Relaxed surfaces of RbBr (Cmcm)

Miller indices refer to the conventional cell with roughly a = 4.5 Å, b = 12.7 Å, c = 5.2 Å. A slab's termination, or an adsorbate's site, needn't be the most stable one. Unless it was free, the lattice is the bulk crystal's, which may come from another functional.

A (111) slab (10 Br and 10 Rb atoms), relaxed in r2SCAN+rVV10 with the first 4 atoms held:
20
Lattice="6.6565 0 0 -1.3714 6.7684 0 0 0 29.762" pbc="T T F"
Rb -0.704 4.991 14.438
Br 0.045 1.619 14.455
Rb 3.246 2.268 15.324
Br 2.498 5.639 15.307
Rb 2.02 0.309 8.041
Br 1.36 3.699 7.988
Br 5.277 0.685 8.773
Rb 4.617 4.068 8.798
Rb 0.652 2.601 11.202
Br 0.038 5.995 11.237
Br 3.875 3.191 12.034
Rb 3.259 6.59 12.057
Rb 5.94 0.669 17.705
Br 5.324 4.068 17.728
Br 2.504 1.264 18.525
Rb 1.89 4.657 18.56
Rb 4.582 3.19 20.964
Br 3.922 6.574 20.989
Rb 1.893 0.181 21.721
Br 1.182 3.559 21.774

A (112) slab (14 Br and 14 Rb atoms), relaxed in r2SCAN+rVV10 with the first 12 atoms held:
28
Lattice="6.6565 0 0 -2.7427 9.7438 0 0 0 31.1624" pbc="T T F"
Rb -0.704 6.178 12.457
Br 2.498 7.079 13.061
Br 0.045 3.005 13.595
Rb 3.246 3.906 14.199
Rb -2.075 9.54 14.71
Br 3.869 0.697 15.314
Br -1.327 6.366 15.848
Rb 1.875 7.267 16.452
Rb -0.704 3.157 16.963
Br 2.498 4.058 17.567
Br -2.698 9.728 18.102
Rb 3.246 0.885 18.706
Rb -0.342 9.344 8.19
Br 5.668 0.217 8.407
Br 0.044 6.158 9.075
Rb 3.312 6.793 9.72
Rb 0.423 2.923 10.154
Br 3.725 3.606 10.802
Br -1.275 9.43 11.404
Rb 4.678 0.527 11.95
Rb 4.521 6.537 19.212
Br 1.075 7.377 19.759
Br 5.474 3.457 20.36
Rb 2.119 4.14 21.008
Rb 5.887 0.27 21.442
Br 2.499 0.906 22.087
Br 3.53 6.847 22.756
Rb 0.142 7.463 22.972

A (112) slab (14 Br and 14 Rb atoms), relaxed in r2SCAN+rVV10 with the first 12 atoms held:
28
Lattice="6.6565 0 0 -2.7427 9.7438 0 0 0 31.1386" pbc="T T F"
Br 0.045 6.026 12.457
Rb 3.246 6.927 13.061
Rb 0.668 2.817 13.571
Br 3.869 3.718 14.175
Br -1.327 9.387 14.71
Rb 4.618 0.545 15.314
Rb -0.704 6.178 15.825
Br 2.498 7.079 16.429
Br 0.045 3.005 16.963
Rb 3.246 3.906 17.567
Rb -2.075 9.54 18.078
Br 3.869 0.697 18.682
Br 0.343 9.213 8.115
Rb 6.356 0.016 8.465
Rb 0.684 6.025 9.094
Br 3.953 6.608 9.662
Br 1.136 2.76 10.086
Rb 4.426 3.445 10.822
Rb -0.672 9.24 11.351
Br 5.281 0.32 11.914
Br -1.368 6.402 19.225
Rb 1.843 7.226 19.787
Rb -0.512 3.277 20.317
Br 2.777 3.963 21.053
Br 6.617 0.115 21.477
Rb 3.23 0.698 22.045
Rb 4.214 6.707 22.674
Br 0.828 7.254 23.023

A (221) slab (14 Br and 14 Rb atoms), relaxed in r2SCAN+rVV10 with the first 10 atoms held:
28
Lattice="6.6565 0 0 -1.3714 11.581 0 0 0 29.2194" pbc="T T F"
Rb 0.668 7.222 12.67
Rb 4.618 4.359 12.758
Br 0.045 10.478 13.637
Br 3.869 7.601 13.686
Rb 0.668 2.138 14.565
Rb 3.246 10.857 14.654
Br 0.045 5.394 15.533
Br 3.869 2.517 15.582
Rb 3.246 5.773 16.55
Rb -0.704 8.636 16.461
Br 2.076 2.665 7.97
Rb 5.407 2.839 8.676
Rb 1.793 5.869 8.978
Br 5.089 6.016 9.795
Br 1.32 9.119 9.904
Rb 2.043 0.782 10.788
Rb 4.58 9.272 10.777
Br 5.294 1.038 11.599
Br 1.405 4.013 11.839
Br 2.509 8.982 17.38
Br -0.009 0.376 17.62
Rb 3.242 0.632 18.431
Rb 5.99 3.723 18.442
Br 2.594 3.876 19.315
Br 5.481 6.979 19.425
Rb 2.121 7.126 20.241
Rb 5.163 10.156 20.543
Br 1.837 10.33 21.25

A (221) slab (14 Br and 14 Rb atoms), relaxed in r2SCAN+rVV10 with the first 10 atoms held:
28
Lattice="6.6565 0 0 -1.3714 11.581 0 0 0 29.2594" pbc="T T F"
Br 0.045 5.394 12.71
Br 3.869 2.517 12.758
Rb -0.704 8.636 13.637
Rb 3.246 5.773 13.726
Br 0.045 0.311 14.605
Br 2.498 9.015 14.654
Rb 5.953 3.552 15.533
Rb 3.246 0.69 15.622
Br 2.498 3.931 16.55
Br 5.33 6.808 16.501
Rb 1.583 0.908 8.112
Br 4.917 1.047 8.795
Br 1.221 4.115 8.945
Rb 4.498 4.225 9.867
Rb 0.656 7.29 9.986
Br 3.909 7.495 10.781
Br 0.078 10.534 10.832
Rb 3.316 10.803 11.673
Rb 0.644 2.176 11.805
Rb 1.898 7.149 17.455
Rb 4.511 10.104 17.586
Br 1.093 10.372 18.427
Br 5.29 1.83 18.478
Rb 1.886 2.036 19.274
Rb 4.701 5.1 19.392
Br 1.321 5.21 20.314
Br 4.281 8.278 20.464
Rb 0.96 8.418 21.147
